Relaxed surfaces of Si9Be2S20 (P-42m)

Miller indices refer to the conventional cell with roughly a = 5.2 Å, c = 26.7 Å. A slab's termination, or an adsorbate's site, needn't be the most stable one. Unless it was free, the lattice is the bulk crystal's, which may come from another functional.

A (210) slab (10 Be, 100 S and 45 Si atoms), relaxed in r2SCAN with the first 66 atoms held:
155
Lattice="11.527 0 0 0 26.7262 0 0 0 26.7898" pbc="T T F"
S 6.147 1.386 11.22
S 6.146 6.931 11.22
S 6.154 17.03 11.222
S 6.147 22.568 11.22
S 6.357 12.197 11.29
S 0.582 14.53 11.267
S 0.512 4.158 11.478
S 0.514 9.697 11.471
S 0.512 19.796 11.478
S 0.512 25.34 11.478
Be 2.305 13.363 11.861
S 4.099 4.158 12.244
S 4.099 19.796 12.244
S 4.099 25.34 12.244
S 4.097 9.697 12.251
S 9.781 12.197 12.431
S 9.991 1.386 12.502
S 9.992 6.931 12.502
S 4.029 14.53 12.455
S 9.984 17.03 12.499
S 9.991 22.568 12.502
Si 0 0 13.014
Si 0 2.772 13.014
Si 0 5.544 13.014
Si 0 8.318 13.014
Si 0 11.071 13.014
Be 5.764 13.363 13.014
Si 0 15.655 13.014
Si 0 18.408 13.014
Si 0 21.182 13.014
Si 0 23.954 13.014
S 1.536 1.386 13.526
S 1.535 6.931 13.525
S 1.543 17.03 13.528
S 1.536 22.568 13.526
S 1.746 12.197 13.596
S 7.498 14.53 13.573
S 7.428 4.158 13.783
S 7.43 9.697 13.776
S 7.428 19.796 13.784
S 7.428 25.34 13.783
Be 9.222 13.363 14.166
S 11.015 4.158 14.55
S 11.015 19.796 14.549
S 11.015 25.34 14.549
S 11.013 9.697 14.556
S 5.17 12.197 14.737
S 5.38 1.386 14.807
S 5.381 6.931 14.807
S 10.945 14.53 14.76
S 5.373 17.03 14.805
S 5.38 22.568 14.807
Si 6.916 0 15.319
Si 6.916 2.772 15.319
Si 6.916 5.544 15.319
Si 6.916 8.318 15.319
Si 6.916 11.071 15.319
Be 1.153 13.363 15.319
Si 6.916 15.655 15.319
Si 6.916 18.408 15.319
Si 6.916 21.182 15.319
Si 6.916 23.954 15.319
S 8.452 1.386 15.831
S 8.451 6.931 15.831
S 8.459 17.03 15.833
S 8.452 22.568 15.831
S 9.826 25.405 6.336
S 9.789 19.652 6.436
S 9.788 4.233 6.499
S 9.711 9.921 6.849
S 7.82 22.565 7.298
S 7.769 1.409 7.462
S 7.743 6.988 7.58
S 7.667 16.996 7.84
Si 9.35 23.975 7.829
Si 9.32 0.032 7.923
S 7.495 12.334 7.926
Si 9.334 21.197 7.878
Si 9.295 2.822 8.002
Si 9.28 5.616 8.063
Si 9.279 18.437 8.082
Si 9.232 8.41 8.236
S 10.908 22.565 8.276
S 10.848 1.408 8.459
Si 9.157 11.199 8.514
S 10.809 6.976 8.605
S 10.779 17.025 8.796
S 5.271 14.565 8.936
Si 9.023 15.934 8.992
S 10.898 12.253 9.078
S 5.065 4.162 9.151
S 5.02 9.774 9.153
S 5.068 19.782 9.159
S 5.083 25.341 9.155
S 8.848 25.295 9.418
Be 6.76 13.305 9.532
S 8.821 19.923 9.519
S 8.788 4.156 9.571
S 8.673 9.578 9.903
S 3.09 1.385 10.135
S 3.1 6.949 10.123
S 3.097 16.99 10.145
S 3.094 22.566 10.133
S 2.781 12.224 10.231
S 8.625 14.547 10.387
Si 4.661 15.575 10.626
Si 4.608 0.008 10.697
Si 4.606 2.786 10.694
Si 4.602 5.57 10.693
Si 4.617 8.368 10.68
Si 4.496 11.157 10.716
Be 10.45 13.298 10.717
Si 4.6 18.371 10.705
Si 4.609 21.171 10.696
Si 4.607 23.956 10.697
S 8.707 12.151 15.848
S 2.809 14.617 16.002
S 2.811 9.428 16.101
S 2.786 20.046 16.293
S 2.724 4.118 16.42
Be 4.798 13.307 16.418
S 2.747 25.436 16.452
S 6.455 4.159 16.875
S 6.465 9.716 16.897
S 6.463 19.793 16.876
S 6.458 25.338 16.874
S 0.69 12.143 17.004
S 6.37 14.518 17.093
S 0.609 17.324 17.08
Be 8.257 13.545 17.258
S 0.673 6.878 17.431
S 0.665 22.711 17.428
S 0.659 1.416 17.513
Si 2.437 10.868 17.557
Si 2.094 15.952 17.609
Be 2.362 13.41 17.698
Si 2.183 18.631 17.736
Si 2.274 8.204 17.788
Si 2.223 5.496 17.945
Si 2.215 21.342 17.891
Si 2.219 0.057 18.007
Si 2.216 2.779 17.992
Si 2.218 24.062 17.979
S 3.993 12.227 18.092
Be 11.352 13.657 18.295
S 3.672 17.172 18.26
S 3.787 6.874 18.424
S 3.758 1.426 18.545
S 9.548 14.231 18.533
S 3.745 22.672 18.513
S 1.492 14.584 19.143
S 1.855 9.744 19.232
S 1.647 19.887 19.349
S 1.71 4.178 19.523
S 1.701 25.403 19.543

A (100) slab (8 Be, 80 S and 36 Si atoms), relaxed in r2SCAN with the first 42 atoms held:
124
Lattice="10.3101 0 0 0 26.7262 0 0 0 24.0301" pbc="T T F"
S 1.145 1.386 10.582
S 6.3 1.386 10.582
S 4.01 4.158 10.582
S 9.165 4.158 10.582
S 1.144 6.931 10.582
S 6.299 6.931 10.582
S 4.005 9.697 10.587
S 9.16 9.697 10.587
S 1.15 17.03 10.587
S 6.305 17.03 10.587
S 4.011 19.796 10.582
S 9.166 19.796 10.582
S 1.145 22.568 10.582
S 6.3 22.568 10.582
S 4.01 25.34 10.582
S 9.165 25.34 10.582
S 1.302 12.197 10.739
S 6.457 12.197 10.739
S 3.853 14.53 10.739
S 9.008 14.53 10.739
Be 0 13.363 12.015
Be 5.155 13.363 12.015
S 3.853 12.197 13.291
S 9.008 12.197 13.291
S 1.302 14.53 13.291
S 6.457 14.53 13.291
S 4.01 1.386 13.448
S 9.165 1.386 13.448
S 1.145 4.158 13.448
S 6.3 4.158 13.448
S 4.011 6.931 13.448
S 9.166 6.931 13.448
S 1.15 9.697 13.443
S 6.305 9.697 13.443
S 4.005 17.03 13.443
S 9.16 17.03 13.443
S 1.144 19.796 13.448
S 6.299 19.796 13.448
S 4.01 22.568 13.448
S 9.165 22.568 13.448
S 1.145 25.34 13.448
S 6.3 25.34 13.448
Be 0 13.363 7.911
S 4.053 1.386 8.242
S 9.207 1.386 8.242
S 1.104 4.157 8.242
S 6.255 4.16 8.241
S 4.066 6.945 8.239
S 9.2 6.922 8.241
S 6.221 9.755 8.227
S 8.942 12.082 8.176
S 3.752 12.21 8.162
S 6.558 14.516 8.162
S 1.368 14.644 8.176
S 4.089 16.972 8.227
S 1.11 19.804 8.241
S 6.244 19.781 8.239
S 4.055 22.566 8.241
S 9.206 22.57 8.242
S 1.103 25.34 8.242
S 6.257 25.34 8.242
S 1.144 9.676 8.26
S 9.166 17.051 8.26
Si 0 0 9.426
Si 5.155 0 9.426
Si 0 2.77 9.426
Si 5.155 2.774 9.425
Si 0.002 5.538 9.427
Si 5.153 5.553 9.423
Si 5.163 8.347 9.428
Si 10.303 8.297 9.424
Si 5.056 11.138 9.392
Si 5.254 15.588 9.392
Si 0.007 18.429 9.424
Si 5.147 18.379 9.428
Si 5.157 21.173 9.423
Si 10.308 21.188 9.427
Si 0 23.956 9.426
Si 5.155 23.952 9.425
Si 0.05 11.005 9.485
Be 2.7 13.289 9.507
Be 7.61 13.437 9.507
Si 10.26 15.721 9.485
Si 5.105 11.005 14.545
Be 2.455 13.289 14.523
Be 7.855 13.437 14.523
Si 5.205 15.721 14.545
Si 0 0 14.605
Si 5.155 0 14.604
Si 0 2.774 14.605
Si 5.155 2.77 14.604
Si 5.153 5.538 14.603
Si 0.002 5.553 14.607
Si 5.162 8.297 14.606
Si 10.302 8.347 14.602
Si 0.099 11.138 14.638
Si 10.211 15.588 14.638
Si 0.008 18.379 14.602
Si 5.148 18.429 14.606
Si 5.157 21.188 14.603
Si 10.308 21.173 14.607
Si 0 23.952 14.605
Si 5.155 23.956 14.604
S 1.102 1.386 15.788
S 6.258 1.386 15.788
S 4.051 4.157 15.788
S 9.21 4.16 15.79
S 1.089 6.945 15.791
S 6.265 6.922 15.789
S 4.011 9.676 15.77
S 9.244 9.755 15.803
S 1.066 16.972 15.803
S 6.299 17.051 15.77
S 4.045 19.804 15.789
S 9.221 19.781 15.791
S 1.1 22.566 15.79
S 6.259 22.57 15.788
S 4.052 25.34 15.788
S 9.208 25.34 15.788
S 6.523 12.082 15.854
S 1.403 12.21 15.868
S 8.907 14.516 15.868
S 3.787 14.644 15.854
Be 5.155 13.363 16.119

A (210) slab (10 Be, 100 S and 45 Si atoms), relaxed in r2SCAN with the first 66 atoms held:
155
Lattice="11.527 0 0 0 26.7262 0 0 0 26.9935" pbc="T T F"
S 6.147 1.386 11.424
S 6.146 6.931 11.424
S 6.154 17.03 11.426
S 6.147 22.568 11.424
S 6.357 12.197 11.494
S 0.582 14.53 11.471
S 0.512 4.158 11.681
S 0.514 9.697 11.674
S 0.512 19.796 11.682
S 0.512 25.34 11.681
Be 2.305 13.363 12.065
S 4.099 4.158 12.448
S 4.099 19.796 12.447
S 4.099 25.34 12.448
S 4.097 9.697 12.455
S 9.781 12.197 12.635
S 9.991 1.386 12.705
S 9.992 6.931 12.706
S 4.029 14.53 12.658
S 9.984 17.03 12.703
S 9.991 22.568 12.705
Si 0 0 13.217
Si 0 2.772 13.217
Si 0 5.544 13.217
Si 0 8.318 13.217
Si 0 11.071 13.217
Be 5.764 13.363 13.217
Si 0 15.655 13.217
Si 0 18.408 13.217
Si 0 21.182 13.217
Si 0 23.954 13.217
S 1.536 1.386 13.729
S 1.535 6.931 13.729
S 1.543 17.03 13.732
S 1.536 22.568 13.729
S 1.746 12.197 13.799
S 7.498 14.53 13.776
S 7.428 4.158 13.987
S 7.43 9.697 13.98
S 7.428 19.796 13.987
S 7.428 25.34 13.987
Be 9.222 13.363 14.37
S 11.015 4.158 14.753
S 11.013 9.697 14.76
S 11.015 19.796 14.753
S 11.015 25.34 14.753
S 5.17 12.197 14.941
S 5.38 1.386 15.011
S 5.381 6.931 15.011
S 10.945 14.53 14.964
S 5.373 17.03 15.008
S 5.38 22.568 15.011
Si 6.916 0 15.523
Si 6.916 2.772 15.523
Si 6.916 5.544 15.523
Si 6.916 8.318 15.523
Si 6.916 11.071 15.523
Be 1.153 13.363 15.523
Si 6.916 15.655 15.523
Si 6.916 18.408 15.523
Si 6.916 21.182 15.523
Si 6.916 23.954 15.523
S 8.452 1.386 16.035
S 8.451 6.931 16.034
S 8.459 17.03 16.037
S 8.452 22.568 16.035
S 9.635 19.568 6.605
S 9.691 25.242 6.617
S 9.733 4.128 6.72
S 9.867 9.849 7.082
S 8.541 13.839 7.118
S 7.712 1.298 7.738
S 7.74 22.395 7.741
S 7.758 6.943 7.768
S 7.438 16.996 8.003
Si 9.248 2.703 8.235
S 7.651 12.326 8.225
Si 9.182 18.195 8.18
Si 9.312 21.001 8.159
Si 9.285 23.811 8.151
Si 9.259 26.62 8.191
Si 9.259 5.512 8.28
Si 9.263 8.315 8.431
S 10.608 16.605 8.414
S 10.872 22.424 8.516
Si 8.808 15.452 8.561
S 10.801 1.295 8.669
S 10.801 6.876 8.836
Si 9.426 11.083 8.781
S 5.295 14.508 9.176
S 11.023 12.252 9.34
S 5.056 4.163 9.352
S 5.018 9.784 9.355
S 5.093 19.783 9.367
S 5.081 25.339 9.358
S 8.844 25.19 9.726
S 8.759 4.078 9.793
S 8.983 19.635 9.76
Be 6.875 13.481 9.955
S 8.672 9.547 10.074
S 3.09 1.385 10.338
S 3.106 6.958 10.322
S 3.107 16.984 10.322
S 3.094 22.564 10.334
S 2.779 12.225 10.428
S 8.594 14.617 10.516
Si 4.67 15.59 10.83
Si 4.608 0.001 10.9
Si 4.605 2.778 10.899
Si 4.599 5.563 10.897
Si 4.623 8.366 10.889
Si 4.485 11.166 10.923
Be 10.362 13.391 10.902
Si 4.605 18.372 10.904
Si 4.612 21.168 10.897
Si 4.607 23.949 10.9
S 8.517 12.27 16.284
S 2.98 14.381 16.422
S 2.817 9.615 16.491
S 2.711 19.829 16.605
S 2.748 4.177 16.667
Be 4.9 13.306 16.679
S 2.718 25.363 16.655
S 6.459 4.158 17.079
S 6.441 9.659 17.067
S 6.459 19.793 17.081
S 6.456 25.338 17.078
S 0.372 12.213 17.159
S 6.259 14.798 17.328
Be 7.093 13.035 17.545
S 0.701 1.402 17.741
S 0.684 6.933 17.653
S 0.718 22.569 17.78
Si 2.125 11.071 17.861
Be 1.868 13.279 17.897
S 0.978 16.894 17.863
Si 2.229 8.325 18.095
Si 2.256 0.023 18.21
Si 2.249 2.793 18.208
Si 2.229 5.561 18.196
Si 2.702 15.725 18.17
Si 2.426 18.461 18.187
Si 2.299 21.215 18.187
Si 2.272 23.982 18.205
S 5.484 12.142 18.457
S 4.138 17.198 18.568
S 3.795 1.411 18.713
S 3.742 6.979 18.735
S 3.842 22.597 18.655
Be 3.641 12.634 18.8
S 1.633 9.82 19.522
S 1.739 4.186 19.747
S 2.483 14.193 19.651
S 1.929 19.79 19.755
S 1.802 25.353 19.764

A (110) slab (6 Be, 60 S and 27 Si atoms), relaxed in r2SCAN with the first 39 atoms held:
93
Lattice="7.2903 0 0 0 26.7262 0 0 0 24.4775" pbc="T T F"
S 0 1.386 10.32
S 0 6.931 10.319
S 0 17.03 10.327
S 0 22.568 10.32
S 0 12.197 10.542
S 3.645 12.197 10.505
Be 1.823 13.363 10.524
Be 5.468 13.363 10.524
S 3.645 1.386 10.727
S 3.645 6.931 10.728
S 3.645 17.03 10.72
S 3.645 22.568 10.727
Si 3.645 0 12.346
Si 3.645 2.772 12.346
S 2.026 4.158 12.346
S 5.264 4.158 12.346
Si 3.645 5.544 12.346
Si 3.645 8.318 12.346
S 2.019 9.697 12.346
S 5.271 9.697 12.346
Si 3.645 11.071 12.346
S 1.804 14.53 12.346
S 5.486 14.53 12.346
Si 3.645 15.655 12.346
Si 3.645 18.408 12.346
S 2.027 19.796 12.346
S 5.264 19.796 12.346
Si 3.645 21.182 12.346
Si 3.645 23.954 12.346
S 2.026 25.34 12.346
S 5.264 25.34 12.346
S 3.645 1.386 13.965
S 3.645 6.931 13.964
S 3.645 17.03 13.972
S 3.645 22.568 13.965
S 0 12.197 14.15
S 3.645 12.197 14.187
Be 1.823 13.363 14.169
Be 5.468 13.363 14.169
S 3.645 12.419 6.653
S 0 12.257 6.928
S 0 1.385 7.072
S 0 6.924 7.071
S 0 16.956 7.071
S 0 22.562 7.071
Be 1.957 13.134 7.332
Be 5.333 13.134 7.332
S 1.62 4.156 8.647
S 5.67 4.156 8.647
S 1.632 9.686 8.647
S 5.658 9.686 8.647
S 1.616 19.776 8.62
S 5.674 19.776 8.62
S 1.619 25.338 8.643
S 5.671 25.338 8.643
Si 0 2.767 8.687
Si 0 5.542 8.687
Si 0 8.313 8.682
Si 0 11.051 8.703
Si 0 15.638 8.743
Si 0 18.385 8.673
Si 0 21.171 8.687
Si 0 23.946 8.686
Si 0 26.721 8.687
S 1.874 14.579 8.79
S 5.417 14.579 8.79
S 0 17.123 14.446
S 0 6.73 14.823
S 0 22.492 14.792
S 0 1.348 14.917
Si 0 10.724 15.512
S 1.803 14.409 15.887
S 5.487 14.409 15.887
Si 0 15.499 15.899
S 1.63 9.624 16.144
S 5.66 9.624 16.144
Si 0 18.271 16.214
Si 0 8.18 16.348
S 1.62 19.689 16.375
S 5.671 19.689 16.375
Si 0 21.051 16.393
Si 0 23.833 16.427
Si 0 5.431 16.532
S 1.621 25.248 16.457
S 5.67 25.248 16.457
Si 0 26.613 16.49
Si 0 2.659 16.578
S 1.621 4.077 16.618
S 5.669 4.077 16.618
S 0 16.745 17.671
S 0 22.446 18.029
S 0 6.968 18.064
S 0 1.25 18.155

A (111) slab (6 Be, 60 S and 27 Si atoms), relaxed in r2SCAN with the first 45 atoms held:
93
Lattice="7.2903 0 0 3.6452 26.9736 0 0 0 27.3374" pbc="T T F"
S 2.019 8.13 11.092
S 5.271 8.13 11.092
S 3.645 21.102 11.227
Si 3.645 9.492 11.278
S 7.29 26.65 11.573
S 1.804 12.919 11.745
S 5.486 12.919 11.745
Si 3.645 14.034 11.897
S 3.645 26.595 11.977
S 3.645 5.17 12.322
Si 3.645 16.762 12.269
S 5.264 18.136 12.457
S 9.317 18.136 12.457
Si 3.645 19.51 12.644
S 7.29 5.115 12.727
Si 3.645 22.256 13.019
S 7.29 10.363 13.218
S 5.264 23.63 13.206
S 9.317 23.63 13.206
S 3.645 10.358 13.254
Be 1.823 11.516 13.393
Be 5.468 11.516 13.393
Si 3.645 25.003 13.393
S 3.645 15.176 13.694
Si 7.29 0.776 13.768
S 1.619 2.15 13.955
S 5.671 2.15 13.955
Si 7.29 3.523 14.143
S 7.29 15.123 14.083
S 3.645 20.664 14.436
Si 7.29 6.271 14.517
S 1.626 7.637 14.704
S 5.664 7.637 14.704
S 7.29 20.609 14.839
Si 7.29 8.999 14.89
S 3.645 26.158 15.185
S 1.841 12.426 15.357
S 5.449 12.426 15.357
Si 7.29 13.541 15.509
S 7.29 26.103 15.588
S 7.29 4.678 15.934
Si 7.29 16.269 15.881
S 5.672 17.644 16.069
S 8.909 17.644 16.069
Si 7.29 19.017 16.256
S 7.29 15.837 6.887
S 7.29 21.599 7.47
S 5.573 13.137 8.202
S 9.007 13.137 8.202
S 3.645 0.104 8.354
Si 7.29 14.353 8.452
Si 7.29 17.159 8.541
S 5.677 18.575 8.603
S 8.903 18.575 8.603
Si 7.29 19.949 8.831
S 3.645 5.622 9.106
Si 7.29 22.715 9.287
S 5.676 24.104 9.503
S 8.904 24.104 9.503
S 3.645 10.799 9.575
Be 2.179 12.235 9.842
Be 5.112 12.235 9.842
Si 7.29 25.476 9.766
Si 3.645 1.259 10.136
S 7.29 15.723 10.119
S 2.027 2.651 10.278
S 5.264 2.651 10.278
Si 3.645 4.012 10.512
S 3.645 15.599 10.474
S 7.29 21.079 10.654
Si 3.645 6.751 10.901
S 3.645 4.712 16.489
Be 1.872 10.787 16.568
Be 5.418 10.787 16.568
Si 7.29 21.764 16.65
S 3.645 9.877 16.851
S 7.29 9.857 16.877
S 5.673 23.129 16.886
S 8.908 23.129 16.886
Si 7.29 24.523 17.029
S 7.29 14.658 17.308
Si 3.645 0.314 17.393
S 2.032 1.683 17.646
S 5.258 1.683 17.646
Si 3.645 3.082 17.863
S 7.29 20.151 18.051
Si 3.645 5.859 18.315
S 2.031 7.21 18.57
S 5.259 7.21 18.57
S 7.29 25.684 18.806
Si 3.645 8.621 18.898
S 3.645 4.191 19.671
S 3.645 9.995 20.302
